Relaxed structures from a DFT study of a free-standing 0.79 nm diameter [001] nanowire of TiSi2 (Fddd); with a the shortest axis and c the longest, 30 atoms per repeat

They can include metastable forms, forms that only their symmetry keeps from distorting, and reference structures, such as a clean host or a free molecule. Many lattices were held, and may come from another functional.

A wire (20 Si and 10 Ti atoms), relaxed in PBEsol:
30
Lattice="8.5245 0 0 0 18.7 0 0 -9.35 16.1947" pbc="T F F"
Ti 2.054 4.442 4.578
Si 8.187 4.916 4.806
Si 6.546 3.024 5.16
Si 2.537 2.225 5.82
Si 4.285 3.959 5.779
Si 2.432 6.542 5.922
Ti 0.056 7.076 6.245
Ti 0.17 2.902 6.424
Ti 6.348 5.292 6.435
Si 2.126 4.333 7.094
Si 4.429 1.669 7.292
Si 4.337 6.478 7.382
Si 6.479 7.669 7.561
Si 6.435 2.909 7.711
Si 8.471 5.072 7.841
Ti 2.175 1.785 8.345
Ti 4.29 4.098 8.45
Ti 2.061 6.427 8.526
Si 6.381 5.43 8.975
Si 8.489 7.54 9.027
Si 8.445 2.685 9.187
Si 1.981 3.885 9.666
Si 4.099 1.931 9.913
Si 4.218 6.353 9.929
Ti 6.274 7.732 10.082
Ti 6.236 3.186 10.421
Ti 8.428 5.263 10.409
Si 4.081 4.141 11.21
Si 2.238 5.688 11.257
Si 6.185 5.599 11.473

A wire (20 Si and 10 Ti atoms), relaxed in PBEsol:
30
Lattice="8.5245 0 0 0 18.7 0 0 -9.35 16.1947" pbc="T F F"
Ti 2.071 4.347 4.438
Si 8.399 5.21 5.042
Si 2.294 2.136 5.679
Si 6.155 2.526 5.704
Si 4.182 4.057 5.724
Si 2.181 6.474 5.79
Ti 0.024 2.972 6.413
Ti 6.384 5.218 6.428
Ti 0 7.442 6.493
Si 2.093 4.252 7.013
Si 4.358 1.735 7.064
Si 4.262 6.409 7.089
Si 6.341 7.57 7.678
Si 0 5.207 7.789
Si 6.517 3.004 8.029
Ti 2.21 1.796 8.238
Ti 4.262 4.178 8.386
Ti 2.141 6.393 8.453
Si 6.432 5.407 9.001
Si 0.127 7.594 9.149
Si 0 2.632 9.284
Si 2.007 3.906 9.583
Si 4.262 1.923 9.695
Si 4.343 6.43 9.81
Ti 6.454 7.69 10.195
Ti 8.5 5.293 10.411
Ti 6.314 3.126 10.528
Si 2.369 5.688 11.15
Si 4.166 4.114 11.163
Si 6.23 5.517 11.501

A wire (20 Si and 10 Ti atoms), relaxed in r2SCAN:
30
Lattice="8.5245 0 0 0 18.7 0 0 -9.35 16.1947" pbc="T F F"
Ti 2.126 4.405 4.443
Si 8.42 5.248 4.97
Si 2.288 2.139 5.664
Si 6.162 2.45 5.769
Si 4.198 3.96 5.756
Si 2.211 6.545 5.802
Ti 0.036 3.007 6.383
Ti 6.398 5.205 6.38
Ti 8.522 7.454 6.493
Si 2.106 4.294 6.991
Si 4.345 1.698 7.057
Si 4.26 6.369 7.106
Si 6.3 7.592 7.6
Si 0.001 5.227 7.777
Si 6.582 3.062 8.046
Ti 2.215 1.783 8.248
Ti 4.262 4.137 8.41
Ti 2.129 6.427 8.486
Si 6.42 5.449 8.974
Si 0.115 7.679 9.157
Si 0 2.555 9.331
Si 1.944 3.923 9.527
Si 4.264 1.872 9.725
Si 4.328 6.356 9.878
Ti 6.403 7.719 10.131
Ti 8.489 5.343 10.396
Ti 6.31 3.115 10.538
Si 4.177 4.103 11.198
Si 2.363 5.599 11.185
Si 6.234 5.536 11.502
